Relaxed structures from a DFT study of Ni on Ge's site at the 30° Shockley partial in Ge (Fd-3m)

They can include metastable forms and reference structures, such as a clean host or a free molecule. Learned potentials proposed many of the starting structures, and made any amorphous part.

The defect in the dipole's cell (Ge575Ni, charge -1, net moment 1 μB), relaxed in r2SCAN:
576
Lattice="21.4749 -19.7064 0.976 20.3655 19.7064 -0.8394 0 0 16.0607" pbc="T T T"
Ge 12.512 9.427 -0.329
Ge 28.773 10.246 -0.29
Ge 17.225 6.144 -0.159
Ge 26.497 6.953 -0.198
Ge 26.473 9.404 -0.203
Ge 14.853 10.237 -0.211
Ge 14.876 12.707 -0.188
Ge 17.281 3.685 -0.09
Ge 24.25 3.679 -0.082
Ge 24.19 6.133 -0.138
Ge 19.547 6.957 -0.133
Ge 19.525 9.416 -0.148
Ge 21.846 10.232 -0.147
Ge 21.852 12.691 -0.117
Ge 17.217 13.518 -0.123
Ge 24.168 13.511 -0.146
Ge 24.204 15.969 -0.078
Ge 21.946 2.857 -0.049
Ge 17.277 15.98 -0.047
Ge 19.617 16.807 -0.024
Ge 19.752 -0.418 0.092
Ge 15.2 0.404 0.077
Ge 22.053 0.401 0.069
Ge 19.893 -2.873 0.198
Ge 12.936 -0.43 0.156
Ge 12.971 -2.903 0.288
Ge 26.885 -2.867 0.277
Ge 29.335 -6.94 0.439
Ge 10.748 -6.306 0.456
Ge 10.742 -3.898 0.458
Ge 31.665 -3.598 0.477
Ge 8.411 -7.028 0.579
Ge 31.668 -6.089 0.553
Ge 6.141 -2.897 0.699
Ge 34.029 -2.847 0.892
Ge 6.202 -0.41 0.876
Ge 3.945 0.429 0.972
Ge 41.279 -0.425 1.101
Ge 38.989 0.414 1.156
Ge 4.23 2.888 1.201
Ge 34.237 -0.392 1.328
Ge 6.599 3.689 1.282
Ge 6.646 6.157 1.371
Ge 34.548 3.755 1.477
Ge 34.577 6.195 1.526
Ge 8.995 6.943 1.586
Ge 29.957 6.988 1.649
Ge 32.243 2.978 1.685
Ge 29.943 9.431 1.682
Ge 11.348 10.269 1.654
Ge 9.6 -0.654 1.795
Ge 11.434 2.81 1.757
Ge 13.755 3.671 1.837
Ge 27.724 3.651 1.813
Ge 13.711 6.138 1.753
Ge 27.671 6.118 1.783
Ge 16.041 6.958 1.833
Ge 16.028 9.422 1.811
Ge 25.314 10.223 1.813
Ge 25.314 12.674 1.841
Ge 18.459 2.861 1.943
Ge 25.418 2.858 1.929
Ge 20.772 3.678 1.945
Ge 20.714 6.135 1.885
Ge 23.027 6.952 1.87
Ge 23.002 9.407 1.857
Ge 18.358 10.236 1.856
Ge 18.373 12.699 1.887
Ge 20.7 13.517 1.901
Ge 30.039 -0.409 1.972
Ge 20.752 15.976 1.975
Ge 23.074 16.806 1.954
Ge 16.288 -0.421 2.138
Ge 23.237 -0.422 2.081
Ge 11.749 0.382 2.136
Ge 18.589 0.406 2.097
Ge 25.526 0.405 2.053
Ge 18.754 -16.82 2.181
Ge 21.078 -15.989 2.165
Ge 21.133 -13.529 2.243
Ge 21.071 -3.693 2.217
Ge 16.423 -2.878 2.229
Ge 23.383 -2.875 2.224
Ge 16.518 -12.694 2.298
Ge 23.46 -12.709 2.263
Ge 16.522 -10.244 2.327
Ge 23.48 -10.247 2.298
Ge 18.834 -9.423 2.291
Ge 18.813 -6.968 2.281
Ge 25.801 -6.967 2.332
Ge 14.172 -6.171 2.345
Ge 21.126 -6.149 2.273
Ge 14.13 -3.715 2.293
Ge 28.09 -3.676 2.33
Ge 32.199 0.62 2.33
Ge 11.894 -9.472 2.447
Ge 25.809 -9.431 2.35
Ge 28.129 -6.141 2.418
Ge 9.582 -3.012 2.432
Ge 30.416 -2.819 2.419
Ge 30.493 -10.276 2.52
Ge 11.882 -7.03 2.475
Ge 32.844 -6.953 2.589
Ge 7.255 -6.22 2.606
Ge 7.277 -3.781 2.652
Ge 35.192 -6.165 2.789
Ge 7.576 0.375 2.801
Ge 35.24 -3.698 2.872
Ge 37.607 -2.898 2.948
Ge 2.827 -0.426 2.971
Ge 0.542 0.416 3.028
Ge 37.88 -0.438 3.161
Ge 35.619 0.397 3.248
Ge 7.799 2.824 3.272
Ge 35.689 2.881 3.431
Ge 10.175 6.083 3.631
Ge 33.425 7.004 3.554
Ge 10.171 3.585 3.69
Ge 31.093 3.871 3.663
Ge 31.088 6.279 3.674
Ge 12.511 6.939 3.735
Ge 12.514 9.423 3.692
Ge 28.789 10.23 3.72
Ge 28.863 2.875 3.843
Ge 26.51 6.95 3.802
Ge 26.481 9.405 3.803
Ge 14.852 10.24 3.807
Ge 14.873 12.712 3.835
Ge 14.95 2.855 3.891
Ge 17.274 3.678 3.929
Ge 24.254 3.681 3.932
Ge 17.218 6.138 3.859
Ge 24.199 6.136 3.874
Ge 19.542 6.954 3.884
Ge 19.524 9.414 3.866
Ge 21.845 10.233 3.868
Ge 21.858 12.693 3.896
Ge 17.213 13.518 3.899
Ge 24.177 13.514 3.865
Ge 24.225 15.973 3.931
Ge 28.903 0.403 3.986
Ge 21.951 2.859 3.964
Ge 17.268 15.979 3.981
Ge 19.605 16.807 3.999
Ge 19.788 -0.416 4.101
Ge 26.635 -0.416 4.1
Ge 15.079 0.401 4.129
Ge 22.082 0.404 4.081
Ge 22.214 -16.818 4.165
Ge 17.626 -15.984 4.215
Ge 24.555 -15.987 4.193
Ge 17.596 -3.697 4.238
Ge 19.899 -2.872 4.213
Ge 12.77 -0.456 4.236
Ge 17.666 -13.526 4.285
Ge 24.617 -13.526 4.275
Ge 19.982 -12.704 4.261
Ge 26.957 -12.713 4.345
Ge 19.992 -10.245 4.295
Ge 15.365 -9.426 4.345
Ge 22.312 -9.427 4.302
Ge 15.346 -6.976 4.341
Ge 22.295 -6.968 4.291
Ge 17.651 -6.152 4.29
Ge 24.616 -6.153 4.323
Ge 24.564 -3.695 4.257
Ge 12.973 -2.905 4.31
Ge 26.879 -2.865 4.3
Ge 13.066 -10.271 4.424
Ge 26.985 -10.243 4.372
Ge 29.325 -9.428 4.498
Ge 29.334 -6.945 4.452
Ge 10.701 -6.178 4.48
Ge 10.685 -3.714 4.49
Ge 31.681 -3.6 4.494
Ge 8.407 -7.028 4.593
Ge 31.674 -6.093 4.555
Ge 6.185 -2.927 4.706
Ge 6.397 -0.459 4.822
Ge 34.074 -2.859 4.877
Ge 4.094 0.407 4.937
Ge 32.296 0.629 4.902
Ge 34.44 -0.421 5.233
Ge 41.226 -0.426 5.161
Ge 38.942 0.414 5.228
Ge 4.252 2.877 5.204
Ge 6.614 3.68 5.278
Ge 6.655 6.151 5.377
Ge 34.579 3.772 5.46
Ge 34.588 6.209 5.536
Ge 32.284 2.984 5.574
Ge 9.001 6.943 5.596
Ge 29.951 7.017 5.719
Ge 29.942 9.452 5.726
Ge 11.344 10.277 5.669
Ge 11.403 2.794 5.788
Ge 27.705 3.701 5.848
Ge 13.7 6.127 5.776
Ge 27.659 6.154 5.814
Ge 16.034 6.95 5.85
Ge 16.026 9.416 5.826
Ge 25.314 10.22 5.823
Ge 30.257 -0.367 5.922
Ge 25.413 2.865 5.95
Ge 13.737 3.654 5.86
Ge 20.718 6.136 5.898
Ge 23.031 6.952 5.882
Ge 23.002 9.406 5.87
Ge 18.358 10.231 5.872
Ge 18.378 12.693 5.9
Ge 25.308 12.67 5.858
Ge 20.706 13.515 5.914
Ge 18.466 2.862 5.957
Ge 20.777 3.679 5.96
Ge 20.761 15.975 5.984
Ge 23.086 16.807 5.962
Ge 16.329 -0.421 6.11
Ge 23.224 -0.418 6.121
Ge 18.62 0.408 6.09
Ge 25.511 0.41 6.101
Ge 18.75 -16.818 6.207
Ge 21.075 -15.984 6.189
Ge 21.071 -3.69 6.236
Ge 16.43 -2.877 6.238
Ge 23.382 -2.872 6.245
Ge 21.132 -13.525 6.263
Ge 16.528 -12.686 6.308
Ge 23.458 -12.701 6.282
Ge 16.527 -10.236 6.343
Ge 23.482 -10.238 6.315
Ge 18.838 -9.419 6.309
Ge 18.814 -6.964 6.302
Ge 25.809 -6.955 6.347
Ge 21.127 -6.147 6.293
Ge 14.138 -3.715 6.315
Ge 28.105 -3.654 6.348
Ge 11.575 0.357 6.26
Ge 11.897 -9.467 6.436
Ge 25.813 -9.421 6.368
Ge 11.888 -7.03 6.439
Ge 14.18 -6.169 6.354
Ge 28.142 -6.127 6.429
Ge 30.44 -2.797 6.42
Ge 30.492 -10.276 6.535
Ge 32.834 -6.941 6.61
Ge 7.249 -6.228 6.627
Ge 9.549 -3.002 6.581
Ge 7.255 -3.79 6.701
Ge 35.182 -6.158 6.811
Ge 35.223 -3.689 6.905
Ge 2.895 -0.424 6.932
Ge 7.39 0.413 6.926
Ge 37.584 -2.888 6.972
Ge 0.608 0.417 7.002
Ge 37.75 -0.417 7.22
Ge 9.528 -0.648 7.257
Ge 35.454 0.447 7.323
Ge 7.762 2.847 7.307
Ge 35.653 2.915 7.456
Ge 33.431 7.011 7.568
Ge 10.152 3.593 7.712
Ge 31.153 3.709 7.66
Ge 10.165 6.089 7.651
Ge 31.135 6.167 7.677
Ge 12.509 9.434 7.708
Ge 28.774 10.249 7.742
Ge 28.867 2.895 7.85
Ge 12.503 6.947 7.752
Ge 26.494 6.968 7.826
Ge 26.471 9.414 7.822
Ge 14.852 10.238 7.82
Ge 14.876 12.707 7.845
Ge 29.071 0.449 7.946
Ge 14.966 2.854 7.902
Ge 17.281 3.686 7.942
Ge 17.226 6.145 7.873
Ge 24.192 6.137 7.893
Ge 19.548 6.957 7.899
Ge 19.526 9.416 7.883
Ge 21.847 10.233 7.884
Ge 21.853 12.691 7.915
Ge 17.217 13.518 7.908
Ge 24.17 13.509 7.884
Ge 21.948 2.858 7.982
Ge 24.25 3.682 7.952
Ge 17.278 15.979 7.986
Ge 24.205 15.967 7.952
Ge 19.618 16.808 8.007
Ge 19.765 -0.415 8.134
Ge 26.769 -0.401 8.076
Ge 15.199 0.404 8.111
Ge 22.07 0.404 8.119
Ge 22.231 -16.817 8.174
Ge 17.611 -15.983 8.235
Ge 24.57 -15.988 8.198
Ge 19.899 -2.87 8.233
Ge 12.934 -0.43 8.188
Ge 17.661 -13.524 8.303
Ge 24.625 -13.526 8.283
Ge 19.979 -12.702 8.279
Ge 19.997 -10.242 8.312
Ge 22.317 -9.421 8.32
Ge 22.305 -6.961 8.306
Ge 17.645 -6.147 8.308
Ge 24.628 -6.142 8.339
Ge 17.594 -3.691 8.256
Ge 24.58 -3.681 8.273
Ge 12.971 -2.902 8.319
Ge 26.903 -2.854 8.322
Ge 26.965 -12.718 8.355
Ge 13.052 -10.248 8.44
Ge 26.989 -10.244 8.387
Ge 15.363 -9.428 8.362
Ge 15.338 -6.977 8.359
Ge 29.325 -9.423 8.513
Ge 29.33 -6.936 8.473
Ge 10.749 -6.304 8.487
Ge 10.742 -3.897 8.489
Ge 31.66 -3.573 8.529
Ge 8.412 -7.026 8.61
Ge 31.663 -6.072 8.577
Ge 6.142 -2.898 8.73
Ge 34.041 -2.833 8.907
Ge 6.2 -0.411 8.907
Ge 3.944 0.428 9.005
Ge 41.288 -0.425 9.137
Ge 39.002 0.415 9.194
Ge 4.23 2.888 9.232
Ge 34.278 -0.383 9.33
Ge 6.6 3.691 9.314
Ge 6.647 6.16 9.403
Ge 34.56 3.771 9.506
Ge 34.586 6.208 9.556
Ge 8.996 6.949 9.617
Ge 32.253 3.013 9.712
Ge 29.963 7.004 9.693
Ge 29.947 9.443 9.718
Ge 11.341 10.292 9.687
Ge 9.598 -0.655 9.825
Ge 11.434 2.811 9.788
Ge 13.711 6.139 9.784
Ge 27.666 6.166 9.819
Ge 16.028 9.425 9.842
Ge 25.316 10.222 9.845
Ge 13.754 3.672 9.868
Ge 27.71 3.72 9.859
Ge 20.715 6.135 9.916
Ge 16.041 6.96 9.863
Ge 23.029 6.952 9.902
Ge 23.004 9.407 9.888
Ge 18.358 10.237 9.887
Ge 18.372 12.7 9.919
Ge 25.314 12.673 9.872
Ge 20.7 13.517 9.932
Ge 18.462 2.862 9.974
Ge 25.429 2.867 9.959
Ge 20.775 3.679 9.978
Ge 20.751 15.976 10.007
Ge 23.074 16.805 9.985
Ge 23.301 -0.408 10.122
Ge 30.079 -0.343 10.059
Ge 18.591 0.407 10.13
Ge 25.62 0.416 10.103
Ge 18.76 -16.818 10.213
Ge 21.083 -15.986 10.197
Ge 16.29 -0.42 10.17
Ge 11.747 0.383 10.167
Ge 21.137 -13.526 10.275
Ge 16.527 -12.685 10.328
Ge 23.463 -12.704 10.295
Ge 23.485 -10.241 10.33
Ge 18.841 -9.415 10.322
Ge 18.822 -6.96 10.313
Ge 21.136 -6.139 10.306
Ge 14.131 -3.712 10.324
Ge 21.086 -3.682 10.251
Ge 16.424 -2.876 10.26
Ge 23.404 -2.863 10.265
Ge 32.261 0.653 10.289
Ge 16.529 -10.235 10.359
Ge 25.814 -9.421 10.382
Ge 25.81 -6.955 10.366
Ge 14.175 -6.167 10.376
Ge 28.106 -3.653 10.38
Ge 11.898 -9.463 10.48
Ge 11.884 -7.024 10.507
Ge 28.137 -6.123 10.454
Ge 9.582 -3.012 10.463
Ge 30.42 -2.77 10.47
Ge 30.491 -10.268 10.553
Ge 32.83 -6.918 10.632
Ge 7.256 -6.221 10.638
Ge 7.277 -3.781 10.684
Ge 35.188 -6.158 10.817
Ge 7.575 0.375 10.832
Ge 35.232 -3.693 10.904
Ge 37.602 -2.896 10.977
Ge 2.827 -0.427 11.005
Ge 0.541 0.416 11.065
Ge 37.88 -0.438 11.195
Ge 35.615 0.393 11.282
Ge 7.799 2.824 11.303
Ge 35.687 2.874 11.458
Ge 33.433 7.01 11.586
Ge 10.171 3.586 11.72
Ge 31.105 3.875 11.709
Ge 10.175 6.085 11.66
Ge 31.104 6.28 11.712
Ge 12.512 9.431 11.718
Ge 12.509 6.944 11.762
Ge 26.51 6.957 11.848
Ge 26.48 9.409 11.842
Ge 14.85 10.245 11.837
Ge 28.79 10.23 11.757
Ge 14.95 2.855 11.92
Ge 28.864 2.92 11.854
Ge 17.219 6.139 11.888
Ge 24.202 6.134 11.906
Ge 19.542 6.955 11.914
Ge 19.525 9.415 11.897
Ge 21.846 10.233 11.899
Ge 14.867 12.718 11.866
Ge 21.859 12.693 11.927
Ge 17.21 13.519 11.93
Ge 24.178 13.512 11.897
Ge 21.958 2.86 11.995
Ge 17.274 3.678 11.959
Ge 24.262 3.679 11.967
Ge 17.262 15.981 12.012
Ge 24.225 15.972 11.962
Ge 19.6 16.807 12.029
Ge 19.802 -0.414 12.126
Ge 22.102 0.406 12.106
Ge 22.215 -16.817 12.198
Ge 17.624 -15.985 12.244
Ge 24.556 -15.985 12.224
Ge 19.903 -2.869 12.243
Ge 26.782 -0.372 12.172
Ge 15.075 0.401 12.157
Ge 29.091 0.491 12.166
Ge 17.667 -13.527 12.317
Ge 24.619 -13.522 12.306
Ge 19.983 -12.7 12.293
Ge 19.997 -10.24 12.327
Ge 22.319 -9.417 12.334
Ge 22.308 -6.956 12.324
Ge 17.654 -6.149 12.32
Ge 17.6 -3.695 12.267
Ge 24.6 -3.67 12.297
Ge 12.972 -2.904 12.341
Ge 12.767 -0.456 12.265
Ge 26.959 -12.708 12.376
Ge 26.989 -10.235 12.404
Ge 15.369 -9.423 12.377
Ge 15.349 -6.973 12.372
Ge 24.633 -6.133 12.358
Ge 26.925 -2.829 12.363
Ge 13.072 -10.266 12.456
Ge 29.326 -9.415 12.532
Ge 29.34 -6.927 12.491
Ge 10.701 -6.177 12.512
Ge 10.684 -3.713 12.521
Ge 8.408 -7.027 12.627
Ge 31.662 -6.035 12.603
Ge 31.646 -3.514 12.595
Ge 6.184 -2.927 12.736
Ge 32.148 0.479 12.819
Ge 34.069 -2.851 12.908
Ge 6.397 -0.459 12.853
Ge 4.095 0.407 12.969
Ge 34.38 -0.411 13.245
Ge 41.218 -0.426 13.197
Ge 4.252 2.877 13.235
Ge 38.929 0.413 13.267
Ge 6.614 3.681 13.308
Ge 6.656 6.152 13.407
Ge 34.54 3.725 13.483
Ge 32.255 2.856 13.591
Ge 34.572 6.174 13.566
Ge 9.001 6.944 13.626
Ge 11.344 10.281 13.696
Ge 11.403 2.793 13.817
Ge 13.7 6.127 13.802
Ge 29.955 7.003 13.756
Ge 29.944 9.442 13.76
Ge 13.737 3.654 13.887
Ge 27.721 3.686 13.891
Ge 20.718 6.135 13.927
Ge 27.664 6.141 13.854
Ge 16.033 6.951 13.878
Ge 23.031 6.951 13.912
Ge 16.025 9.418 13.854
Ge 23.002 9.405 13.901
Ge 18.357 10.231 13.901
Ge 25.314 10.219 13.86
Ge 18.377 12.694 13.93
Ge 25.308 12.669 13.893
Ge 20.704 13.515 13.943
Ni 30.3 -0.29 13.973
Ge 18.466 2.862 13.985
Ge 25.424 2.858 13.983
Ge 20.778 3.679 13.988
Ge 20.759 15.975 14.013
Ge 23.085 16.806 13.991
Ge 16.328 -0.421 14.134
Ge 23.241 -0.417 14.144
Ge 18.619 0.408 14.11
Ge 25.537 0.401 14.132
Ge 18.745 -16.818 14.238
Ge 21.072 -15.983 14.22
Ge 21.133 -13.522 14.293
Ge 16.514 -12.705 14.338
Ge 23.461 -12.694 14.313
Ge 23.49 -10.229 14.345
Ge 18.832 -9.426 14.339
Ge 18.812 -6.969 14.331
Ge 21.125 -6.149 14.322
Ge 14.137 -3.716 14.344
Ge 21.072 -3.691 14.264
Ge 16.429 -2.878 14.266
Ge 23.384 -2.872 14.274
Ge 11.575 0.357 14.29
Ge 16.52 -10.25 14.373
Ge 25.823 -9.404 14.398
Ge 25.832 -6.931 14.381
Ge 14.179 -6.171 14.384
Ge 28.2 -3.586 14.396
Ge 11.896 -9.47 14.467
Ge 11.887 -7.032 14.47
Ge 28.166 -6.078 14.467
Ge 30.502 -2.529 14.543
Ge 30.493 -10.274 14.564
Ge 32.829 -6.936 14.636
Ge 9.549 -3.001 14.612
Ge 7.248 -6.227 14.659
Ge 7.255 -3.79 14.732
Ge 35.176 -6.152 14.844
Ge 35.214 -3.682 14.937
Ge 37.576 -2.889 15.004
Ge 2.894 -0.424 14.962
Ge 0.606 0.416 15.033
Ge 7.391 0.413 14.956
Ge 9.529 -0.648 15.288
Ge 37.71 -0.416 15.251
Ge 7.763 2.847 15.336
Ge 35.394 0.44 15.352
Ge 35.637 2.904 15.483
Ge 33.419 6.987 15.595
Ge 10.153 3.592 15.742
Ge 31.137 3.639 15.673
Ge 10.166 6.088 15.679
Ge 31.13 6.115 15.705
Ge 29.061 0.257 15.831
Ge 12.505 6.942 15.779
Ge 28.872 2.76 15.86
Ge 14.965 2.854 15.931
Ge 26.733 -0.415 16.146
Ge 22.229 -16.817 16.204
Ge 24.568 -15.988 16.227
Ge 17.598 -15.99 16.265
Ge 17.654 -13.532 16.334
Ge 24.624 -13.526 16.313
Ge 19.973 -12.708 16.309
Ge 19.992 -10.249 16.341
Ge 22.311 -9.428 16.349
Ge 22.298 -6.97 16.335
Ge 17.639 -6.153 16.337
Ge 17.589 -3.696 16.284
Ge 24.57 -3.697 16.3
Ge 26.965 -12.719 16.384
Ge 26.989 -10.245 16.415
Ge 15.356 -9.439 16.391
Ge 15.333 -6.986 16.388
Ge 24.619 -6.152 16.367
Ge 13.046 -10.267 16.469
Ge 29.325 -9.426 16.542
